Relaxed structures from a DFT study of these cases:
- bis(tert-butylimido)bis(dimethylamido)molybdenum adsorbed on a full inhibitor layer of pyridine (bound by pyridine → C5H4N* + ½ H2; 4.5 per nm²) on bare TiN(100)
- the reaction Mo(NtBu)2(NMe2)2 → Mo(NtBu)2(NMe2)* + NMe2* (Mo(NtBu)2(NMe2)2 = bis(tert-butylimido)bis(dimethylamido)molybdenum) at a full inhibitor layer of pyridine (bound by pyridine → C5H4N* + ½ H2; 4.5 per nm²) on bare TiN(100)
- the reaction [C5H4N]* + Mo(NtBu)2(NMe2)2 → NMe2* + [C5H4N]Mo(NtBu)2(NMe2)* (Mo(NtBu)2(NMe2)2 = bis(tert-butylimido)bis(dimethylamido)molybdenum) at a full inhibitor layer of pyridine (bound by pyridine → C5H4N* + ½ H2; 4.5 per nm²) on bare TiN(100)
- bis(tert-butylimido)bis(dimethylamido)molybdenum adsorbed on a full inhibitor layer of pyridine (bound by pyridine → C5H4N* + ½ H2; 4.5 per nm²), less one molecule per cell, on bare TiN(100)
- the reaction Mo(NtBu)2(NMe2)2 → Mo(NtBu)2(NMe2)* + NMe2* (Mo(NtBu)2(NMe2)2 = bis(tert-butylimido)bis(dimethylamido)molybdenum) at a full inhibitor layer of pyridine (bound by pyridine → C5H4N* + ½ H2; 4.5 per nm²), less one molecule per cell, on bare TiN(100)
- the reaction [C5H4N]* + Mo(NtBu)2(NMe2)2 → NMe2* + [C5H4N]Mo(NtBu)2(NMe2)* (Mo(NtBu)2(NMe2)2 = bis(tert-butylimido)bis(dimethylamido)molybdenum) at a full inhibitor layer of pyridine (bound by pyridine → C5H4N* + ½ H2; 4.5 per nm²), less one molecule per cell, on bare TiN(100)

They can include metastable forms and reference structures, such as a clean host or a free molecule. Learned potentials proposed many of the starting structures, and made any amorphous part.

A slab (C47H58MoN91Ti80), relaxed in r2SCAN+rVV10 with the first 80 atoms held:
277
Lattice="13.3585 0 0 0 13.3585 0 0 0 32.5" pbc="T T F"
N 0 0 6
N 6.679 0 6
Ti 4.676 0.668 6
Ti 11.355 0.668 6
N 2.672 1.336 6
N 9.351 1.336 6
Ti 0.668 2.004 6
Ti 7.347 2.004 6
N 5.343 2.672 6
N 12.023 2.672 6
Ti 3.34 3.34 6
Ti 10.019 3.34 6
N 1.336 4.008 6
N 8.015 4.008 6
Ti 6.011 4.676 6
Ti 12.691 4.676 6
N 4.008 5.343 6
N 10.687 5.343 6
Ti 2.004 6.011 6
Ti 8.683 6.011 6
N 0 6.679 6
N 6.679 6.679 6
Ti 4.676 7.347 6
Ti 11.355 7.347 6
N 2.672 8.015 6
N 9.351 8.015 6
Ti 0.668 8.683 6
Ti 7.347 8.683 6
N 5.343 9.351 6
N 12.023 9.351 6
Ti 3.34 10.019 6
Ti 10.019 10.019 6
N 1.336 10.687 6
N 8.015 10.687 6
Ti 6.011 11.355 6
Ti 12.691 11.355 6
N 4.008 12.023 6
N 10.687 12.023 6
Ti 2.004 12.691 6
Ti 8.683 12.691 6
Ti 0 0 8.112
Ti 6.679 0 8.112
N 4.676 0.668 8.112
N 11.355 0.668 8.112
Ti 2.672 1.336 8.112
Ti 9.351 1.336 8.112
N 0.668 2.004 8.112
N 7.347 2.004 8.112
Ti 5.343 2.672 8.112
Ti 12.023 2.672 8.112
N 3.34 3.34 8.112
N 10.019 3.34 8.112
Ti 1.336 4.008 8.112
Ti 8.015 4.008 8.112
N 6.011 4.676 8.112
N 12.691 4.676 8.112
Ti 4.008 5.343 8.112
Ti 10.687 5.343 8.112
N 2.004 6.011 8.112
N 8.683 6.011 8.112
Ti 0 6.679 8.112
Ti 6.679 6.679 8.112
N 4.676 7.347 8.112
N 11.355 7.347 8.112
Ti 2.672 8.015 8.112
Ti 9.351 8.015 8.112
N 0.668 8.683 8.112
N 7.347 8.683 8.112
Ti 5.343 9.351 8.112
Ti 12.023 9.351 8.112
N 3.34 10.019 8.112
N 10.019 10.019 8.112
Ti 1.336 10.687 8.112
Ti 8.015 10.687 8.112
N 6.011 11.355 8.112
N 12.691 11.355 8.112
Ti 4.008 12.023 8.112
Ti 10.687 12.023 8.112
N 2.004 12.691 8.112
N 8.683 12.691 8.112
Ti 4.681 0.657 10.238
Ti 11.37 0.673 10.228
Ti 7.329 2.002 10.228
Ti 10.025 3.35 10.235
N 8.023 4.012 10.242
Ti 6.03 4.668 10.227
Ti 12.717 4.672 10.229
N 10.688 5.348 10.249
Ti 1.98 6.01 10.235
Ti 8.658 6.036 10.224
N 6.671 6.676 10.245
N 13.354 6.677 10.242
Ti 4.675 7.338 10.237
Ti 11.355 7.346 10.235
N 2.677 8.007 10.245
Ti 0.681 8.647 10.205
Ti 7.354 8.679 10.243
N 12.016 9.354 10.238
Ti 3.345 10.013 10.23
Ti 9.986 10.043 10.223
N 1.334 10.689 10.233
Ti 6.026 11.375 10.25
Ti 12.667 11.376 10.215
N 4.009 12.018 10.249
N 10.681 12.034 10.244
Ti 2.007 12.727 10.231
Ti 8.68 12.673 10.242
N 6.684 0.001 10.257
N 13.356 0 10.253
N 2.674 1.332 10.26
N 9.351 1.336 10.253
Ti 0.659 1.992 10.256
N 5.337 2.669 10.251
N 12.028 2.679 10.251
Ti 3.328 3.304 10.257
N 1.34 3.995 10.261
N 4.002 5.329 10.256
N 9.354 8.026 10.251
N 5.346 9.352 10.257
N 8.004 10.684 10.261
N 4.688 0.661 12.238
Ti 9.359 1.348 12.24
Ti 3.999 5.333 12.243
Ti 10.693 5.358 12.237
N 0.649 8.722 12.248
Ti 12.02 9.351 12.215
Ti 1.342 10.682 12.204
N 11.342 0.707 12.295
N 0.687 1.961 12.318
N 7.391 2.04 12.266
Ti 8.032 4.027 12.348
N 5.984 4.647 12.29
N 12.68 4.719 12.282
N 2.016 5.977 12.31
N 8.72 6.042 12.27
N 7.308 8.648 12.291
Ti 5.329 9.339 12.25
N 10.045 10.043 12.291
N 12.706 11.316 12.267
N 1.962 12.66 12.293
Ti 6.692 0.017 12.438
Ti 5.345 2.668 12.367
Ti 12.019 2.685 12.42
N 3.339 3.33 12.445
N 10.025 3.354 12.414
Ti 1.331 3.987 12.384
Ti 0.009 6.694 12.413
Ti 6.664 6.66 12.417
N 4.668 7.332 12.415
N 11.355 7.358 12.411
Ti 2.665 8.007 12.353
Ti 9.356 8.037 12.364
N 3.329 10.014 12.401
Ti 7.991 10.676 12.44
N 6.009 11.347 12.43
Ti 4.004 12.004 12.356
Ti 10.673 12.02 12.41
N 8.683 12.701 12.418
Ti 13.328 13.339 12.381
Ti 2.682 1.304 12.451
N 5.775 2.078 14.429
N 7.816 4.746 14.413
N 1.946 7.8 14.416
N 9.07 8.727 14.447
N 3.679 12.608 14.409
C 3.131 0.502 14.49
C 6.483 0.902 14.464
C 12.743 3.087 14.463
N 0.608 3.711 14.456
C 7.073 5.903 14.461
C 0.707 7.212 14.454
C 8.258 9.836 14.477
C 11.407 12.321 14.451
N 12.641 12.916 14.458
H 4.468 10.937 15.324
H 8.955 3.322 15.376
H 4.978 3.707 15.414
H 3.482 8.785 15.377
H 0.89 0.258 15.53
C 5.549 2.789 15.537
C 8.367 4.226 15.513
H 2.141 4.624 15.495
H 10.164 7.3 15.454
C 2.499 8.34 15.51
C 4.025 11.914 15.499
C 1.187 4.109 15.593
C 9.511 8.161 15.573
C 13.287 13.13 15.607
C 7.035 0.524 15.693
H 11.198 2.312 15.734
C 12.146 2.841 15.704
C 6.811 6.444 15.722
C 0.055 7.167 15.692
C 7.762 10.228 15.727
H 9.87 11.489 15.683
C 10.845 11.957 15.677
H 7.662 12.998 15.735
C 2.984 1.042 15.775
H 12.449 6.673 15.759
H 6.21 7.346 15.791
H 7.045 11.041 15.772
H 2.575 2.04 15.878
C 1.857 8.358 16.734
C 6.807 1.261 16.85
C 6.024 2.405 16.778
C 0.614 3.899 16.836
C 8.189 4.784 16.768
C 0.614 7.743 16.826
C 9.143 8.611 16.831
C 3.856 12.407 16.779
C 12.773 12.76 16.84
C 3.332 0.33 16.914
C 12.751 3.237 16.89
C 7.364 5.896 16.875
C 8.203 9.631 16.905
C 11.522 12.161 16.874
H 3.606 5.908 17.336
H 5.814 3.013 17.648
H 8.659 4.332 17.633
H 2.319 8.822 17.596
H 4.149 11.812 17.635
H 1.111 4.263 17.727
H 4.624 8.07 17.685
H 9.541 8.128 17.715
H 13.352 12.947 17.736
H 7.237 0.946 17.796
H 12.273 3.04 17.845
H 7.18 6.351 17.843
H 0.096 7.715 17.778
H 11.078 11.851 17.815
H 3.205 0.771 17.898
H 7.832 9.97 17.868
C 3.736 5.73 18.415
H 12.449 5.669 18.485
H 4.737 5.296 18.554
H 1.903 11.117 18.633
H 2.997 5.001 18.744
C 4.597 7.942 18.778
H 13.142 9.805 18.752
H 5.602 7.629 19.094
N 3.597 6.964 19.158
H 4.384 8.91 19.234
C 12.035 6.025 19.429
H 11.916 7.109 19.37
H 11.048 5.576 19.565
C 1.816 11.377 19.689
H 0.195 3.734 19.787
C 13.035 10.079 19.803
H 1.298 12.337 19.761
H 12.446 10.999 19.856
H 2.819 11.494 20.105
H 12.492 9.286 20.321
N 0.905 6.22 20.416
N 1.815 9.074 20.425
Mo 2.236 7.367 20.524
C 1.046 10.292 20.451
C 12.95 5.655 20.601
C 13.093 4.13 20.693
H 12.115 3.66 20.821
H 0.363 3.86 21.543
C 12.363 6.198 21.91
H 12.269 7.284 21.857
C 0.87 10.707 21.918
H 0.282 11.626 21.986
H 11.376 5.767 22.098
N 2.974 7.141 22.333
H 2.562 5.085 22.386
H 1.84 10.882 22.385
H 0.358 9.919 22.473
H 3.525 9.141 22.614
H 13.019 5.952 22.747
C 3.001 5.861 23.011
C 3.545 8.193 23.146
H 4.03 5.564 23.255
H 4.587 7.966 23.411
H 2.44 5.907 23.957
H 2.986 8.309 24.088

A slab (C35H28N87Ti80), relaxed in r2SCAN+rVV10 with the first 80 atoms held:
230
Lattice="13.3585 0 0 0 13.3585 0 0 0 25" pbc="T T F"
N 0 0 6
N 6.679 0 6
Ti 4.676 0.668 6
Ti 11.355 0.668 6
N 2.672 1.336 6
N 9.351 1.336 6
Ti 0.668 2.004 6
Ti 7.347 2.004 6
N 5.343 2.672 6
N 12.023 2.672 6
Ti 3.34 3.34 6
Ti 10.019 3.34 6
N 1.336 4.008 6
N 8.015 4.008 6
Ti 6.011 4.676 6
Ti 12.691 4.676 6
N 4.008 5.343 6
N 10.687 5.343 6
Ti 2.004 6.011 6
Ti 8.683 6.011 6
N 0 6.679 6
N 6.679 6.679 6
Ti 4.676 7.347 6
Ti 11.355 7.347 6
N 2.672 8.015 6
N 9.351 8.015 6
Ti 0.668 8.683 6
Ti 7.347 8.683 6
N 5.343 9.351 6
N 12.023 9.351 6
Ti 3.34 10.019 6
Ti 10.019 10.019 6
N 1.336 10.687 6
N 8.015 10.687 6
Ti 6.011 11.355 6
Ti 12.691 11.355 6
N 4.008 12.023 6
N 10.687 12.023 6
Ti 2.004 12.691 6
Ti 8.683 12.691 6
Ti 0 0 8.112
Ti 6.679 0 8.112
N 4.676 0.668 8.112
N 11.355 0.668 8.112
Ti 2.672 1.336 8.112
Ti 9.351 1.336 8.112
N 0.668 2.004 8.112
N 7.347 2.004 8.112
Ti 5.343 2.672 8.112
Ti 12.023 2.672 8.112
N 3.34 3.34 8.112
N 10.019 3.34 8.112
Ti 1.336 4.008 8.112
Ti 8.015 4.008 8.112
N 6.011 4.676 8.112
N 12.691 4.676 8.112
Ti 4.008 5.343 8.112
Ti 10.687 5.343 8.112
N 2.004 6.011 8.112
N 8.683 6.011 8.112
Ti 0 6.679 8.112
Ti 6.679 6.679 8.112
N 4.676 7.347 8.112
N 11.355 7.347 8.112
Ti 2.672 8.015 8.112
Ti 9.351 8.015 8.112
N 0.668 8.683 8.112
N 7.347 8.683 8.112
Ti 5.343 9.351 8.112
Ti 12.023 9.351 8.112
N 3.34 10.019 8.112
N 10.019 10.019 8.112
Ti 1.336 10.687 8.112
Ti 8.015 10.687 8.112
N 6.011 11.355 8.112
N 12.691 11.355 8.112
Ti 4.008 12.023 8.112
Ti 10.687 12.023 8.112
N 2.004 12.691 8.112
N 8.683 12.691 8.112
Ti 4.681 0.657 10.238
Ti 11.37 0.673 10.23
Ti 7.33 2.003 10.229
N 5.337 2.668 10.25
Ti 10.025 3.35 10.235
N 8.023 4.012 10.243
Ti 6.03 4.668 10.226
Ti 12.717 4.673 10.23
N 10.687 5.348 10.249
Ti 1.979 6.01 10.236
Ti 8.657 6.036 10.223
N 6.671 6.676 10.244
N 13.354 6.677 10.241
Ti 4.674 7.339 10.238
Ti 11.355 7.346 10.234
N 2.677 8.007 10.247
N 9.354 8.026 10.25
Ti 0.682 8.646 10.206
Ti 7.352 8.68 10.242
N 12.016 9.354 10.239
Ti 3.346 10.012 10.229
Ti 9.987 10.043 10.223
N 1.334 10.688 10.231
Ti 6.026 11.375 10.249
Ti 12.667 11.376 10.214
N 4.009 12.017 10.248
N 10.681 12.034 10.245
Ti 2.007 12.728 10.229
Ti 8.681 12.673 10.243
N 6.685 0.001 10.258
N 13.356 0 10.253
N 2.674 1.332 10.26
N 9.351 1.337 10.253
Ti 0.658 1.992 10.257
N 12.027 2.679 10.252
Ti 3.327 3.302 10.257
N 1.339 3.995 10.26
N 4.001 5.329 10.256
N 5.345 9.353 10.257
N 8.005 10.685 10.26
N 4.687 0.66 12.239
Ti 9.36 1.351 12.24
Ti 4 5.333 12.241
Ti 10.692 5.358 12.236
Ti 12.02 9.353 12.215
Ti 1.345 10.681 12.202
N 11.342 0.709 12.295
N 0.686 1.962 12.319
N 7.391 2.04 12.267
Ti 8.03 4.028 12.349
N 5.984 4.647 12.289
N 12.679 4.719 12.281
N 2.016 5.976 12.305
N 8.719 6.043 12.27
N 7.307 8.648 12.289
N 0.653 8.722 12.254
Ti 5.328 9.34 12.25
N 10.046 10.044 12.292
N 12.707 11.316 12.27
N 1.96 12.659 12.289
Ti 6.691 0.018 12.441
Ti 5.346 2.669 12.364
Ti 12.019 2.688 12.424
N 3.339 3.33 12.444
N 10.025 3.355 12.415
Ti 1.331 3.988 12.383
Ti 0.004 6.699 12.412
Ti 6.665 6.662 12.413
N 4.668 7.332 12.416
N 11.355 7.358 12.412
Ti 2.664 8.005 12.358
Ti 9.358 8.036 12.362
N 3.328 10.014 12.402
Ti 7.992 10.675 12.438
N 6.009 11.347 12.43
Ti 4.003 12.003 12.355
Ti 10.672 12.021 12.413
N 8.683 12.702 12.418
Ti 13.329 13.337 12.381
Ti 2.684 1.303 12.45
N 5.768 2.081 14.422
N 7.806 4.755 14.419
N 1.967 7.731 14.434
N 9.068 8.725 14.442
N 3.656 12.588 14.409
C 3.131 0.492 14.489
C 6.466 0.9 14.468
C 12.747 3.095 14.47
N 0.618 3.709 14.457
C 7.062 5.911 14.456
C 0.709 7.18 14.456
C 8.259 9.835 14.472
C 11.403 12.335 14.455
N 12.638 12.925 14.457
H 4.371 10.885 15.324
H 8.928 3.333 15.405
H 4.971 3.72 15.39
H 3.584 8.515 15.449
H 0.89 0.276 15.518
C 5.528 2.796 15.524
C 8.336 4.235 15.53
H 2.185 4.567 15.49
H 10.156 7.293 15.45
C 3.961 11.876 15.5
C 1.226 4.063 15.593
C 2.582 8.109 15.561
C 9.504 8.155 15.568
C 13.285 13.153 15.603
C 6.987 0.515 15.709
C 12.167 2.833 15.716
C 6.773 6.45 15.712
H 12.449 6.616 15.745
C 0.08 7.061 15.7
C 7.755 10.222 15.719
H 9.857 11.532 15.701
C 10.835 11.998 15.687
C 2.992 1.033 15.773
H 11.21 2.32 15.751
H 6.17 7.352 15.768
H 7.034 11.032 15.763
H 7.604 12.984 15.764
H 2.607 2.04 15.877
C 5.974 2.407 16.775
C 0.679 3.818 16.841
C 8.128 4.79 16.783
C 1.986 8.003 16.807
C 9.13 8.602 16.825
C 3.787 12.367 16.78
C 12.767 12.809 16.841
C 3.309 0.308 16.913
C 6.739 1.252 16.862
C 12.804 3.181 16.901
C 7.3 5.901 16.875
C 0.7 7.476 16.872
C 8.192 9.625 16.897
C 11.511 12.221 16.882
H 5.753 3.016 17.641
H 4.04 11.757 17.638
H 1.21 4.125 17.734
H 8.579 4.335 17.655
H 9.525 8.12 17.71
H 2.515 8.334 17.692
H 13.344 13.009 17.736
H 7.139 0.929 17.819
H 7.088 6.35 17.84
H 0.193 7.385 17.828
H 11.062 11.934 17.829
H 3.186 0.751 17.896
H 12.347 2.958 17.86
H 7.819 9.963 17.859

A slab (C47H58MoN91Ti80), relaxed in r2SCAN+rVV10 with the first 80 atoms held:
277
Lattice="13.3585 0 0 0 13.3585 0 0 0 32.5" pbc="T T F"
N 0 0 6
N 6.679 0 6
Ti 4.676 0.668 6
Ti 11.355 0.668 6
N 2.672 1.336 6
N 9.351 1.336 6
Ti 0.668 2.004 6
Ti 7.347 2.004 6
N 5.343 2.672 6
N 12.023 2.672 6
Ti 3.34 3.34 6
Ti 10.019 3.34 6
N 1.336 4.008 6
N 8.015 4.008 6
Ti 6.011 4.676 6
Ti 12.691 4.676 6
N 4.008 5.343 6
N 10.687 5.343 6
Ti 2.004 6.011 6
Ti 8.683 6.011 6
N 0 6.679 6
N 6.679 6.679 6
Ti 4.676 7.347 6
Ti 11.355 7.347 6
N 2.672 8.015 6
N 9.351 8.015 6
Ti 0.668 8.683 6
Ti 7.347 8.683 6
N 5.343 9.351 6
N 12.023 9.351 6
Ti 3.34 10.019 6
Ti 10.019 10.019 6
N 1.336 10.687 6
N 8.015 10.687 6
Ti 6.011 11.355 6
Ti 12.691 11.355 6
N 4.008 12.023 6
N 10.687 12.023 6
Ti 2.004 12.691 6
Ti 8.683 12.691 6
Ti 0 0 8.112
Ti 6.679 0 8.112
N 4.676 0.668 8.112
N 11.355 0.668 8.112
Ti 2.672 1.336 8.112
Ti 9.351 1.336 8.112
N 0.668 2.004 8.112
N 7.347 2.004 8.112
Ti 5.343 2.672 8.112
Ti 12.023 2.672 8.112
N 3.34 3.34 8.112
N 10.019 3.34 8.112
Ti 1.336 4.008 8.112
Ti 8.015 4.008 8.112
N 6.011 4.676 8.112
N 12.691 4.676 8.112
Ti 4.008 5.343 8.112
Ti 10.687 5.343 8.112
N 2.004 6.011 8.112
N 8.683 6.011 8.112
Ti 0 6.679 8.112
Ti 6.679 6.679 8.112
N 4.676 7.347 8.112
N 11.355 7.347 8.112
Ti 2.672 8.015 8.112
Ti 9.351 8.015 8.112
N 0.668 8.683 8.112
N 7.347 8.683 8.112
Ti 5.343 9.351 8.112
Ti 12.023 9.351 8.112
N 3.34 10.019 8.112
N 10.019 10.019 8.112
Ti 1.336 10.687 8.112
Ti 8.015 10.687 8.112
N 6.011 11.355 8.112
N 12.691 11.355 8.112
Ti 4.008 12.023 8.112
Ti 10.687 12.023 8.112
N 2.004 12.691 8.112
N 8.683 12.691 8.112
Ti 4.677 0.657 10.24
Ti 11.367 0.671 10.219
N 9.349 1.338 10.247
Ti 0.666 1.99 10.246
Ti 7.328 2.003 10.224
N 5.337 2.669 10.249
N 12.027 2.678 10.24
Ti 10.022 3.355 10.228
N 8.022 4.015 10.239
Ti 6.032 4.67 10.225
Ti 12.715 4.668 10.224
N 4.004 5.33 10.249
N 10.689 5.352 10.245
Ti 1.975 6.004 10.225
Ti 8.658 6.04 10.22
N 6.672 6.68 10.245
N 13.355 6.684 10.242
Ti 4.677 7.343 10.239
Ti 11.361 7.351 10.236
N 2.677 8.007 10.248
N 9.357 8.03 10.245
Ti 0.69 8.68 10.226
Ti 7.358 8.683 10.245
N 12.018 9.355 10.239
Ti 3.308 10.026 10.242
Ti 9.992 10.051 10.228
Ti 12.707 11.357 10.227
N 10.687 12.034 10.243
Ti 8.67 12.674 10.238
N 6.68 0.002 10.256
N 2.671 1.32 10.26
Ti 3.33 3.306 10.251
N 1.339 3.991 10.254
N 5.336 9.356 10.265
N 1.336 10.683 10.259
N 8.005 10.686 10.264
Ti 6.024 11.37 10.255
N 4.007 12.016 10.258
Ti 1.999 12.687 10.255
N 13.357 13.356 10.253
N 4.696 0.67 12.23
Ti 9.355 1.361 12.232
Ti 4.002 5.321 12.233
Ti 10.695 5.361 12.231
Ti 12.018 9.355 12.229
N 11.338 0.725 12.261
N 0.682 1.957 12.308
N 7.391 2.047 12.255
Ti 8.029 4.036 12.344
N 5.987 4.65 12.293
N 12.682 4.719 12.276
N 2.018 5.954 12.258
N 8.723 6.046 12.26
Ti 2.678 7.985 12.35
N 0.652 8.684 12.252
N 7.312 8.655 12.305
Ti 5.336 9.34 12.254
N 10.048 10.054 12.285
N 12.688 11.336 12.252
N 1.964 12.655 12.307
Ti 6.698 0.02 12.434
Ti 2.678 1.315 12.438
Ti 5.347 2.666 12.366
Ti 12.005 2.693 12.4
N 3.335 3.327 12.444
N 10.022 3.36 12.409
Ti 1.327 3.977 12.378
Ti 0.006 6.69 12.413
Ti 6.661 6.667 12.414
N 4.67 7.328 12.414
N 11.36 7.356 12.416
Ti 9.357 8.034 12.354
N 3.328 10.007 12.424
N 6.01 11.347 12.435
Ti 4.004 12.006 12.368
Ti 10.652 12.057 12.397
N 8.682 12.709 12.417
Ti 13.335 13.346 12.371
Ti 7.999 10.67 12.456
Ti 1.314 10.664 12.564
N 5.814 2.101 14.428
C 12.697 3.092 14.443
N 7.842 4.781 14.411
N 2.128 7.444 14.403
N 9.148 8.714 14.422
H 12.152 10.417 14.35
C 11.312 12.562 14.436
N 3.8 12.698 14.408
N 12.593 13.042 14.431
C 3.154 0.547 14.451
C 6.539 0.934 14.453
N 0.601 3.637 14.454
C 7.109 5.944 14.459
C 0.834 6.983 14.459
C 8.364 9.841 14.507
N 0.9 10.435 14.514
H 12.883 8.891 14.958
C 12.956 9.988 14.957
H 2.863 10.309 15.203
H 10.307 7.272 15.332
H 3.941 7.774 15.333
H 9.019 3.384 15.364
H 5.044 3.739 15.42
H 4.896 11.236 15.368
H 0.898 0.279 15.486
C 5.638 2.835 15.531
H 2.212 4.338 15.532
C 8.44 4.292 15.501
C 2.915 7.445 15.485
C 9.683 8.146 15.506
C 4.341 12.161 15.506
C 1.222 3.893 15.606
C 1.837 10.297 15.56
C 13.234 13.295 15.574
C 7.166 0.6 15.659
C 3.028 1.158 15.7
H 11.085 2.415 15.681
C 12.076 2.859 15.671
C 6.91 6.525 15.714
C 0.324 6.673 15.723
H 9.641 12.094 15.682
C 10.657 12.462 15.668
H 7.791 13.076 15.689
H 2.528 2.113 15.761
H 12.656 6.327 15.804
H 6.328 7.44 15.782
C 8.01 10.259 15.796
H 7.324 11.095 15.904
H 12.742 10.322 15.983
H 1.671 9.393 16.153
H 1.782 11.174 16.32
C 8.318 4.886 16.747
C 2.455 7.08 16.74
C 7.005 1.368 16.806
C 6.197 2.496 16.751
C 0.656 3.624 16.843
C 9.448 8.617 16.786
C 4.217 12.737 16.757
C 12.635 13.161 16.815
C 3.533 0.586 16.852
C 12.727 3.109 16.875
C 7.507 6.007 16.859
C 1.117 6.728 16.862
C 8.555 9.67 16.933
C 11.301 12.769 16.859
H 6.031 3.127 17.614
H 8.824 4.454 17.602
H 3.124 7.112 17.59
H 9.914 8.133 17.636
H 4.688 12.283 17.615
H 13.205 0.036 17.706
H 7.5 1.087 17.731
H 1.212 3.838 17.747
H 3.421 1.079 17.811
H 12.245 2.888 17.822
H 0.706 6.456 17.827
H 7.365 6.492 17.819
H 10.777 12.683 17.807
H 5.632 8.575 17.95
H 8.3 10.038 17.922
H 6.181 10.995 18.418
Mo 2.123 10.934 18.525
H 12.625 11.155 18.481
H 11.966 9.525 18.579
N 3.64 10.086 18.819
C 5.416 8.462 19.015
N 0.672 9.668 18.956
C 12.692 10.216 19.031
H 4.719 7.632 19.144
H 1.445 1.586 19.207
H 0.011 7.766 19.541
H 6.346 8.214 19.533
C 5.859 10.883 19.455
N 1.911 12.36 19.517
H 1.77 8.014 19.615
C 4.823 9.76 19.577
C 0.804 8.488 19.78
H 5.438 11.831 19.795
H 0.01 0.856 19.939
H 3.79 0.849 20.054
C 1.04 1.165 20.129
H 12.387 10.401 20.074
H 6.737 10.654 20.064
C 1.879 13.322 20.584
H 0.71 8.732 20.85
C 3.302 0.416 20.929
H 1.033 1.942 20.898
C 4.438 9.57 21.049
H 3.692 8.78 21.148
H 3.896 12.924 21.266
H 4.012 10.492 21.445
H 5.314 9.3 21.645
H 0.217 12.344 21.573
H 3.286 1.165 21.724
C 1.231 12.67 21.812
H 1.808 11.797 22.121
H 1.188 0.018 22.644
